Relaxed structures: Pnma Sr2Ge(001) on Cmcm DyCl3(010)

3 cells of Sr2Ge(001) on 4 of DyCl3(010), with [100] along [001]; the film is strained by +4.3% and −2.0% in the plane and −0.4% along its normal. The learned potential PET-MAD placed the film on the substrate, for up to three pairs of terminations. DFT then relaxed up to 6 Å on each side of the interface, with the rest of the substrate held and the rest of the film rigid, and the same atoms of each slab alone.

The interface (96 Cl, 32 Dy, 30 Ge and 60 Sr atoms), relaxed in r2SCAN+rVV10:
218
Lattice="0 8.4633 0 -15.1077 0 0 0 0 60.48" pbc="T T F"
Cl -13.219 2.116 7.379
Cl -9.442 2.116 7.379
Cl -5.665 2.116 7.379
Cl -1.889 2.116 7.379
Cl -11.331 4.809 8.111
Cl -7.554 4.809 8.111
Cl -3.777 4.809 8.111
Cl 0 4.809 8.111
Cl -11.33 7.885 8.11
Cl -7.553 7.885 8.11
Cl -3.777 7.885 8.11
Cl 0 7.885 8.11
Dy -11.331 2.116 9.224
Dy -7.554 2.116 9.224
Dy -3.777 2.116 9.224
Dy 0 2.116 9.224
Dy -13.221 6.348 9.444
Dy -9.444 6.348 9.444
Dy -5.667 6.348 9.444
Dy -1.89 6.348 9.444
Cl -13.219 0.564 10.534
Cl -9.442 0.564 10.534
Cl -5.665 0.564 10.534
Cl -1.888 0.564 10.534
Cl -13.219 3.667 10.534
Cl -9.442 3.667 10.534
Cl -5.665 3.667 10.534
Cl -1.888 3.667 10.534
Cl -11.331 6.349 11.29
Cl -7.554 6.349 11.29
Cl -3.777 6.349 11.29
Cl 0 6.349 11.29
Cl -11.331 2.116 13.298
Cl -7.554 2.116 13.298
Cl -3.777 2.116 13.298
Cl 0 2.116 13.298
Cl -13.219 4.795 14.027
Cl -9.442 4.795 14.027
Cl -5.665 4.795 14.027
Cl -1.889 4.795 14.027
Cl -13.219 7.9 14.027
Cl -9.442 7.9 14.027
Cl -5.665 7.9 14.027
Cl -1.889 7.9 14.027
Dy -13.219 2.116 15.154
Dy -9.442 2.116 15.154
Dy -5.665 2.116 15.154
Dy -1.889 2.116 15.154
Dy -11.331 6.348 15.315
Dy -7.554 6.348 15.315
Dy -3.777 6.348 15.315
Dy 0 6.348 15.315
Cl -11.331 0.564 16.442
Cl -7.554 0.564 16.442
Cl -3.777 0.564 16.442
Cl 0 0.564 16.442
Cl -11.331 3.668 16.442
Cl -7.554 3.668 16.442
Cl -3.777 3.668 16.442
Cl 0 3.668 16.442
Cl -13.219 6.348 17.17
Cl -9.442 6.348 17.17
Cl -5.665 6.348 17.17
Cl -1.889 6.348 17.17
Cl -13.219 2.116 19.197
Cl -9.442 2.116 19.197
Cl -5.665 2.116 19.197
Cl -1.889 2.116 19.197
Cl -11.331 4.795 19.926
Cl -7.554 4.795 19.926
Cl -3.777 4.795 19.926
Cl 0 4.795 19.926
Cl -11.331 7.9 19.926
Cl -7.554 7.9 19.926
Cl -3.777 7.9 19.926
Cl 0 7.9 19.926
Dy -11.331 2.116 21.053
Dy -7.554 2.116 21.053
Dy -3.777 2.116 21.053
Dy 0 2.116 21.053
Dy -13.219 6.348 21.214
Dy -9.442 6.348 21.214
Dy -5.665 6.348 21.214
Dy -1.889 6.348 21.214
Cl -13.219 0.564 22.341
Cl -9.442 0.564 22.341
Cl -5.665 0.564 22.341
Cl -1.889 0.564 22.341
Cl -13.219 3.668 22.341
Cl -9.442 3.668 22.341
Cl -5.665 3.668 22.341
Cl -1.889 3.668 22.341
Cl -11.331 6.348 23.07
Cl -7.554 6.348 23.07
Cl -3.777 6.348 23.07
Cl 0 6.348 23.07
Cl -7.589 2.125 24.966
Cl -3.737 2.124 24.973
Cl -15.079 2.132 25.086
Cl -11.361 2.132 25.082
Cl -9.454 4.785 25.741
Cl -5.664 4.778 25.681
Cl -1.877 4.786 25.744
Cl -9.453 7.92 25.746
Cl -5.663 7.912 25.661
Cl -13.218 4.787 25.794
Cl -13.218 7.919 25.817
Cl -1.879 7.92 25.754
Dy -5.666 2.137 26.754
Dy -9.424 2.15 26.864
Dy -1.905 2.152 26.874
Dy -7.539 6.36 26.912
Dy -3.792 6.356 26.92
Dy -13.217 2.167 26.97
Dy -11.32 6.332 27.008
Dy -0.008 6.331 27.007
Cl -7.479 0.542 28.136
Cl -3.856 0.541 28.14
Cl -11.271 0.555 28.186
Cl -0.051 0.557 28.183
Cl -7.533 3.702 28.165
Cl -3.798 3.704 28.17
Cl -11.307 3.729 28.258
Cl -0.021 3.73 28.26
Cl -5.671 6.266 28.889
Cl -13.22 6.44 29.003
Cl -9.377 6.361 28.955
Cl -1.945 6.372 28.96
Sr -5.614 8.434 30.893
Sr -0.565 8.245 31.032
Sr -10.659 8.257 31.031
Sr -8.109 4.786 31.404
Sr -3.116 4.784 31.418
Sr -13.165 4.744 31.512
Ge -13.168 1.603 31.802
Ge -8.148 1.646 31.803
Ge -3.076 1.642 31.801
Sr -10.648 2.599 33.307
Sr -5.612 2.616 33.315
Sr -0.577 2.595 33.306
Ge -10.638 5.83 33.383
Ge -0.585 5.827 33.386
Ge -5.614 5.862 33.35
Sr -8.105 8.037 34.115
Sr -3.12 8.037 34.116
Sr -13.165 8.051 34.15
Sr -13.168 3.877 35.595
Sr -8.144 3.883 35.576
Sr -3.079 3.882 35.578
Ge -10.648 1.558 36.264
Ge -5.612 1.558 36.264
Ge -0.576 1.558 36.264
Sr -10.648 6.697 36.53
Sr -5.612 6.697 36.53
Sr -0.577 6.697 36.53
Sr -13.166 0.761 37.997
Sr -8.13 0.761 37.997
Sr -3.094 0.761 37.997
Ge -13.166 5.902 38.264
Ge -8.13 5.902 38.264
Ge -3.094 5.902 38.264
Sr -10.649 3.55 38.913
Sr -5.613 3.55 38.913
Sr -0.577 3.55 38.913
Sr -10.648 7.781 40.378
Sr -5.612 7.781 40.378
Sr -0.576 7.781 40.378
Ge -13.166 1.669 41.028
Ge -8.13 1.669 41.028
Ge -3.094 1.669 41.028
Sr -13.166 4.992 41.294
Sr -8.13 4.992 41.294
Sr -3.094 4.992 41.294
Sr -10.648 2.465 42.761
Sr -5.612 2.465 42.761
Sr -0.576 2.465 42.761
Ge -10.648 5.788 43.028
Ge -5.612 5.788 43.028
Ge -0.576 5.788 43.028
Sr -13.166 8.139 43.677
Sr -8.131 8.139 43.677
Sr -3.095 8.139 43.677
Sr -13.166 3.908 45.142
Sr -8.13 3.908 45.142
Sr -3.095 3.908 45.142
Ge -10.648 1.558 45.792
Ge -5.612 1.558 45.792
Ge -0.576 1.558 45.792
Sr -10.648 6.697 46.058
Sr -5.612 6.697 46.058
Sr -0.577 6.697 46.058
Sr -13.166 0.761 47.525
Sr -8.13 0.761 47.525
Sr -3.094 0.761 47.525
Ge -13.166 5.902 47.792
Ge -8.13 5.902 47.792
Ge -3.094 5.902 47.792
Sr -10.649 3.55 48.441
Sr -5.613 3.55 48.441
Sr -0.577 3.55 48.441
Sr -10.65 7.813 49.903
Sr -5.614 7.813 49.903
Sr -0.578 7.813 49.903
Ge -13.174 1.588 50.692
Ge -8.138 1.588 50.692
Ge -3.103 1.588 50.692
Sr -13.17 4.848 50.753
Sr -8.134 4.848 50.753
Sr -3.098 4.848 50.753
Ge -10.652 5.815 52.334
Ge -5.616 5.815 52.334
Ge -0.58 5.815 52.334
Sr -10.656 2.619 52.474
Sr -5.62 2.619 52.474
Sr -0.584 2.619 52.474
Sr -13.166 7.548 53.096
Sr -8.13 7.548 53.096
Sr -3.094 7.548 53.096

The strained slab of Pnma Sr2Ge(001) alone (30 Ge and 60 Sr atoms), relaxed in r2SCAN+rVV10:
90
Lattice="0 8.4633 0 -15.1077 0 0 0 0 35.84" pbc="T T F"
Sr -10.65 8.369 6.857
Sr -5.614 8.368 6.857
Sr -0.578 8.369 6.857
Sr -13.167 4.84 7.495
Sr -8.132 4.84 7.493
Sr -3.095 4.84 7.493
Ge -13.167 1.628 7.633
Ge -8.132 1.628 7.631
Ge -3.095 1.628 7.631
Sr -10.649 2.606 9.2
Sr -5.614 2.606 9.198
Sr -0.579 2.606 9.199
Ge -10.649 5.882 9.256
Ge -5.614 5.881 9.256
Ge -0.578 5.881 9.256
Sr -13.167 8.091 10.033
Sr -8.131 8.091 10.032
Sr -3.095 8.09 10.031
Sr -13.168 3.875 11.536
Sr -8.131 3.878 11.536
Sr -3.096 3.877 11.537
Ge -10.65 1.576 12.166
Ge -5.614 1.576 12.166
Ge -0.578 1.576 12.166
Sr -10.65 6.715 12.433
Sr -5.614 6.715 12.433
Sr -0.579 6.715 12.433
Sr -13.168 0.779 13.9
Sr -8.132 0.779 13.9
Sr -3.096 0.779 13.9
Ge -13.168 5.92 14.167
Ge -8.132 5.92 14.167
Ge -3.096 5.92 14.167
Sr -10.65 3.568 14.816
Sr -5.615 3.568 14.816
Sr -0.579 3.568 14.816
Sr -10.65 7.799 16.28
Sr -5.614 7.799 16.28
Sr -0.578 7.799 16.28
Ge -13.168 1.687 16.93
Ge -8.132 1.687 16.93
Ge -3.096 1.687 16.93
Sr -13.168 5.01 17.196
Sr -8.132 5.01 17.196
Sr -3.096 5.01 17.196
Sr -10.65 2.483 18.664
Sr -5.614 2.483 18.664
Sr -0.578 2.483 18.664
Ge -10.65 5.806 18.93
Ge -5.614 5.806 18.93
Ge -0.578 5.806 18.93
Sr -13.168 8.157 19.579
Sr -8.133 8.157 19.579
Sr -3.097 8.157 19.579
Sr -13.168 3.926 21.044
Sr -8.133 3.926 21.044
Sr -3.097 3.926 21.044
Ge -10.65 1.576 21.694
Ge -5.614 1.576 21.694
Ge -0.578 1.576 21.694
Sr -10.65 6.715 21.961
Sr -5.614 6.715 21.961
Sr -0.579 6.715 21.961
Sr -13.168 0.779 23.428
Sr -8.132 0.779 23.428
Sr -3.096 0.779 23.428
Ge -13.168 5.92 23.695
Ge -8.132 5.92 23.695
Ge -3.096 5.92 23.695
Sr -10.65 3.568 24.344
Sr -5.615 3.568 24.344
Sr -0.579 3.568 24.344
Sr -10.652 7.831 25.806
Sr -5.616 7.831 25.806
Sr -0.58 7.831 25.806
Ge -13.176 1.606 26.595
Ge -8.14 1.606 26.595
Ge -3.104 1.606 26.595
Sr -13.172 4.866 26.656
Sr -8.136 4.866 26.656
Sr -3.1 4.866 26.656
Ge -10.654 5.833 28.236
Ge -5.618 5.833 28.236
Ge -0.582 5.833 28.236
Sr -10.658 2.637 28.377
Sr -5.622 2.637 28.377
Sr -0.586 2.637 28.377
Sr -13.168 7.566 28.999
Sr -8.132 7.566 28.999
Sr -3.096 7.566 28.999
